Relaxed surfaces of MnTi3O8 (P-4m2)

Miller indices refer to the conventional cell with roughly a = 3.8 Å, c = 9.4 Å. A slab's termination, or an adsorbate's site, needn't be the most stable one. Unless it was free, the lattice is the bulk crystal's, which may come from another functional.

A (112) slab with OH added as an adsorbate (1 H, 4 Mn, 33 O and 12 Ti atoms, net moment 11 μB), relaxed in r2SCAN with the first 28 atoms held:
50
Lattice="5.306 0 0 0 10.8676 0 0 0 23.6273" pbc="T T F"
O 2.508 2.58 6.141
O 1.384 5.357 6.171
O 2.526 8.16 6.214
O 1.385 10.652 6.227
Ti 1.514 1.369 7.135
Ti 2.42 4.132 7.121
Ti 1.544 6.902 7.143
Mn 2.454 9.612 7.248
O 2.697 5.989 8.145
O 2.676 0.471 8.165
O 1.318 3.256 8.189
O 5.269 1.213 8.349
O 4.012 3.957 8.328
O 1.416 8.675 8.292
O 4.069 9.341 8.341
O 5.277 6.753 8.358
Ti 4.106 0.142 9.427
Ti 5.158 2.919 9.392
Ti 4.093 5.696 9.405
Mn 5.233 8.339 9.393
O 3.927 1.872 10.343
O 0.037 4.628 10.345
O 3.942 7.388 10.335
O 0.042 9.956 10.355
O 1.274 2.519 10.784
O 2.695 5.302 10.772
O 1.289 7.871 10.793
O 2.69 10.63 10.782
Ti 2.463 1.524 11.685
Mn 2.652 6.915 11.713
Ti 1.403 9.588 11.692
Ti 1.38 4.386 11.823
O 1.293 0.432 12.732
O 1.521 5.984 12.709
O 2.689 8.578 12.688
O 2.547 3.174 12.779
O 3.933 1.147 12.963
O 4.135 6.588 12.979
O 5.188 4.092 13.162
O 0.153 9.179 13.151
Ti 4.021 8.437 13.942
Ti 5.079 0.246 13.982
Ti 4.114 2.912 13.968
Mn 4.558 5.549 14.374
O 3.914 9.956 14.919
O 5.212 1.76 14.963
O 3.607 4.302 15.102
O 0.626 5.743 15.136
O 3.799 7.063 15.347
H 4.149 7.131 16.242

A (112) slab with OH added as an adsorbate (1 H, 4 Mn, 33 O and 12 Ti atoms, net moment 11 μB), relaxed in r2SCAN with the first 28 atoms held:
50
Lattice="5.306 0 0 0 10.8676 0 0 0 23.6273" pbc="T T F"
O 2.508 2.58 6.141
O 1.384 5.357 6.171
O 2.526 8.16 6.214
O 1.385 10.652 6.227
Ti 1.514 1.369 7.135
Ti 2.42 4.132 7.121
Ti 1.544 6.902 7.143
Mn 2.454 9.612 7.248
O 2.697 5.989 8.145
O 2.676 0.471 8.165
O 1.318 3.256 8.189
O 5.269 1.213 8.349
O 4.012 3.957 8.328
O 1.416 8.675 8.292
O 4.069 9.341 8.341
O 5.277 6.753 8.358
Ti 4.106 0.142 9.427
Ti 5.158 2.919 9.392
Ti 4.093 5.696 9.405
Mn 5.233 8.339 9.393
O 3.927 1.872 10.343
O 0.037 4.628 10.345
O 3.942 7.388 10.335
O 0.042 9.956 10.355
O 1.274 2.519 10.784
O 2.695 5.302 10.772
O 1.289 7.871 10.793
O 2.69 10.63 10.782
Ti 2.474 1.517 11.68
Mn 2.642 6.921 11.709
Ti 1.391 9.585 11.728
Ti 1.382 4.376 11.8
O 1.549 5.974 12.729
O 2.662 8.548 12.706
O 1.344 0.442 12.771
O 2.557 3.185 12.762
O 4.013 1.233 12.904
O 4.192 6.56 12.912
O 5.271 4.075 13.173
O 0.138 9.226 13.175
Ti 4.125 2.975 13.923
Ti 5.082 0.306 13.985
Ti 3.988 8.501 14.012
Mn 4.514 5.731 14.405
H 1.414 5.187 14.811
O 3.469 4.506 14.937
O 3.842 10.08 14.868
O 5.15 1.834 14.979
O 0.727 5.74 15.227
O 3.97 7.137 15.28

A (112) slab with OH added as an adsorbate (1 H, 4 Mn, 33 O and 12 Ti atoms, net moment 11 μB), relaxed in r2SCAN with the first 28 atoms held:
50
Lattice="5.306 0 0 0 10.8676 0 0 0 23.6273" pbc="T T F"
O 2.508 2.58 6.141
O 1.384 5.357 6.171
O 2.526 8.16 6.214
O 1.385 10.652 6.227
Ti 1.514 1.369 7.135
Ti 2.42 4.132 7.121
Ti 1.544 6.902 7.143
Mn 2.454 9.612 7.248
O 2.697 5.989 8.145
O 2.676 0.471 8.165
O 1.318 3.256 8.189
O 5.269 1.213 8.349
O 4.012 3.957 8.328
O 1.416 8.675 8.292
O 4.069 9.341 8.341
O 5.277 6.753 8.358
Ti 4.106 0.142 9.427
Ti 5.158 2.919 9.392
Ti 4.093 5.696 9.405
Mn 5.233 8.339 9.393
O 3.927 1.872 10.343
O 0.037 4.628 10.345
O 3.942 7.388 10.335
O 0.042 9.956 10.355
O 1.274 2.519 10.784
O 2.695 5.302 10.772
O 1.289 7.871 10.793
O 2.69 10.63 10.782
Ti 2.508 1.454 11.687
Ti 1.463 4.272 11.696
Mn 2.598 6.936 11.724
Ti 1.315 9.58 11.795
O 1.397 5.934 12.67
O 2.617 8.548 12.712
O 1.354 0.447 12.785
O 2.61 3.18 12.76
O 4.044 1.229 12.86
O 4.088 6.664 13.023
O 0.079 3.96 13.072
O 0.106 9.242 13.225
Mn 5.092 5.588 13.947
Ti 5.051 0.304 13.983
Ti 4.118 3.007 13.972
Ti 3.864 8.503 14.113
O 3.873 4.631 14.82
O 3.743 10.169 14.807
O 5.09 1.835 15.009
O 0.625 6.337 15.039
O 3.39 7.578 15.575
H 3.175 6.647 15.705

A (112) slab with OH added as an adsorbate (1 H, 4 Mn, 33 O and 12 Ti atoms, net moment 11 μB), relaxed in r2SCAN with the first 28 atoms held:
50
Lattice="5.306 0 0 0 10.8676 0 0 0 23.6273" pbc="T T F"
O 2.508 2.58 6.141
O 1.384 5.357 6.171
O 2.526 8.16 6.214
O 1.385 10.652 6.227
Ti 1.514 1.369 7.135
Ti 2.42 4.132 7.121
Ti 1.544 6.902 7.143
Mn 2.454 9.612 7.248
O 2.697 5.989 8.145
O 2.676 0.471 8.165
O 1.318 3.256 8.189
O 5.269 1.213 8.349
O 4.012 3.957 8.328
O 1.416 8.675 8.292
O 4.069 9.341 8.341
O 5.277 6.753 8.358
Ti 4.106 0.142 9.427
Ti 5.158 2.919 9.392
Ti 4.093 5.696 9.405
Mn 5.233 8.339 9.393
O 3.927 1.872 10.343
O 0.037 4.628 10.345
O 3.942 7.388 10.335
O 0.042 9.956 10.355
O 1.274 2.519 10.784
O 2.695 5.302 10.772
O 1.289 7.871 10.793
O 2.69 10.63 10.782
Ti 2.495 1.482 11.687
Ti 1.441 4.31 11.716
Mn 2.611 6.926 11.74
Ti 1.358 9.583 11.754
O 1.403 5.949 12.669
O 2.629 8.551 12.699
O 1.355 0.446 12.77
O 2.573 3.173 12.779
O 4.044 1.233 12.852
O 0.014 3.996 13.076
O 4.069 6.644 13.07
O 0.14 9.241 13.24
Ti 5.061 0.303 13.965
Ti 4.1 2.975 13.97
Mn 5.014 5.538 14.069
Ti 3.93 8.518 14.056
O 3.743 10.172 14.787
O 3.831 4.546 14.896
O 5.107 1.817 15.002
O 0.706 6.136 15.102
O 3.677 7.576 15.589
H 3.834 7.869 16.489

A (112) slab (4 Mn, 32 O and 12 Ti atoms, net moment 12 μB), relaxed in r2SCAN with the first 28 atoms held:
48
Lattice="5.306 0 0 0 10.8676 0 0 0 23.6273" pbc="T T F"
O 2.508 2.58 6.141
O 1.384 5.357 6.171
O 2.526 8.16 6.214
O 1.385 10.652 6.227
Ti 1.514 1.369 7.135
Ti 2.42 4.132 7.121
Ti 1.544 6.902 7.143
Mn 2.454 9.612 7.248
O 2.697 5.989 8.145
O 2.676 0.471 8.165
O 1.318 3.256 8.189
O 5.269 1.213 8.349
O 4.012 3.957 8.328
O 1.416 8.675 8.292
O 4.069 9.341 8.341
O 5.277 6.753 8.358
Ti 4.106 0.142 9.427
Ti 5.158 2.919 9.392
Ti 4.093 5.696 9.405
Mn 5.233 8.339 9.393
O 3.927 1.872 10.343
O 0.037 4.628 10.345
O 3.942 7.388 10.335
O 0.042 9.956 10.355
O 1.274 2.519 10.784
O 2.695 5.302 10.772
O 1.289 7.871 10.793
O 2.69 10.63 10.782
Ti 2.506 1.471 11.736
Ti 1.453 4.248 11.7
Mn 2.58 6.92 11.735
Ti 1.44 9.562 11.723
O 1.361 0.434 12.801
O 2.616 3.178 12.778
O 1.417 5.918 12.787
O 4.07 6.585 12.834
O 2.623 8.505 12.77
O 3.973 1.135 12.938
O 0.024 3.921 12.962
O 0.042 9.272 12.982
Mn 5.108 5.647 13.879
Ti 5.073 0.259 14.007
Ti 4.168 3.022 13.992
Ti 4.197 8.357 13.985
O 4.039 4.607 14.899
O 5.179 7.1 14.913
O 5.161 1.812 14.986
O 4.039 9.902 14.958

A (112) slab (4 Mn, 32 O and 12 Ti atoms, net moment 12 μB), relaxed in HSE06+D4 with the first 28 atoms held:
48
Lattice="5.306 0 0 0 10.8676 0 0 0 23.6273" pbc="T T F"
O 2.508 2.58 6.141
O 1.384 5.357 6.171
O 2.526 8.16 6.214
O 1.385 10.652 6.227
Ti 1.514 1.369 7.135
Ti 2.42 4.132 7.121
Ti 1.544 6.902 7.143
Mn 2.454 9.612 7.248
O 2.697 5.989 8.145
O 2.676 0.471 8.165
O 1.318 3.256 8.189
O 5.269 1.213 8.349
O 4.012 3.957 8.328
O 1.416 8.675 8.292
O 4.069 9.341 8.341
O 5.277 6.753 8.358
Ti 4.106 0.142 9.427
Ti 5.158 2.919 9.392
Ti 4.093 5.696 9.405
Mn 5.233 8.339 9.393
O 3.927 1.872 10.343
O 0.037 4.628 10.345
O 3.942 7.388 10.335
O 0.042 9.956 10.355
O 1.274 2.519 10.784
O 2.695 5.302 10.772
O 1.289 7.871 10.793
O 2.69 10.63 10.782
Ti 2.495 1.47 11.715
Ti 1.46 4.251 11.684
Mn 2.576 6.92 11.717
Ti 1.446 9.561 11.702
O 2.63 3.177 12.733
O 1.407 5.92 12.738
O 2.633 8.504 12.73
O 1.343 0.433 12.754
O 4.051 6.58 12.819
O 3.951 1.137 12.915
O 0.043 3.92 12.945
O 0.059 9.27 12.957
Mn 5.094 5.638 13.846
Ti 4.176 3.012 13.938
Ti 4.207 8.351 13.932
Ti 5.06 0.253 13.954
O 4.023 4.593 14.836
O 5.16 1.802 14.92
O 5.163 7.094 14.863
O 4.036 9.894 14.89

A (112) slab with OH added as an adsorbate (1 H, 4 Mn, 33 O and 12 Ti atoms, net moment 11 μB), relaxed in HSE06+D4 with the first 28 atoms held:
50
Lattice="5.306 0 0 0 10.8676 0 0 0 23.6273" pbc="T T F"
O 2.508 2.58 6.141
O 1.384 5.357 6.171
O 2.526 8.16 6.214
O 1.385 10.652 6.227
Ti 1.514 1.369 7.135
Ti 2.42 4.132 7.121
Ti 1.544 6.902 7.143
Mn 2.454 9.612 7.248
O 2.697 5.989 8.145
O 2.676 0.471 8.165
O 1.318 3.256 8.189
O 5.269 1.213 8.349
O 4.012 3.957 8.328
O 1.416 8.675 8.292
O 4.069 9.341 8.341
O 5.277 6.753 8.358
Ti 4.106 0.142 9.427
Ti 5.158 2.919 9.392
Ti 4.093 5.696 9.405
Mn 5.233 8.339 9.393
O 3.927 1.872 10.343
O 0.037 4.628 10.345
O 3.942 7.388 10.335
O 0.042 9.956 10.355
O 1.274 2.519 10.784
O 2.695 5.302 10.772
O 1.289 7.871 10.793
O 2.69 10.63 10.782
Ti 2.454 1.517 11.666
Mn 2.651 6.909 11.704
Ti 1.406 9.577 11.671
Ti 1.389 4.386 11.802
O 1.286 0.428 12.698
O 2.548 3.17 12.746
O 1.524 5.971 12.682
O 2.672 8.566 12.676
O 3.921 1.156 12.925
O 4.131 6.599 12.941
O 5.181 4.096 13.122
O 0.134 9.195 13.09
Ti 5.069 0.252 13.922
Ti 4.114 2.916 13.914
Ti 4.026 8.441 13.892
Mn 4.569 5.548 14.323
O 5.204 1.759 14.892
O 3.927 9.954 14.857
O 3.622 4.305 15.037
O 0.619 5.724 15.088
O 3.836 7.07 15.291
H 4.168 7.138 16.19
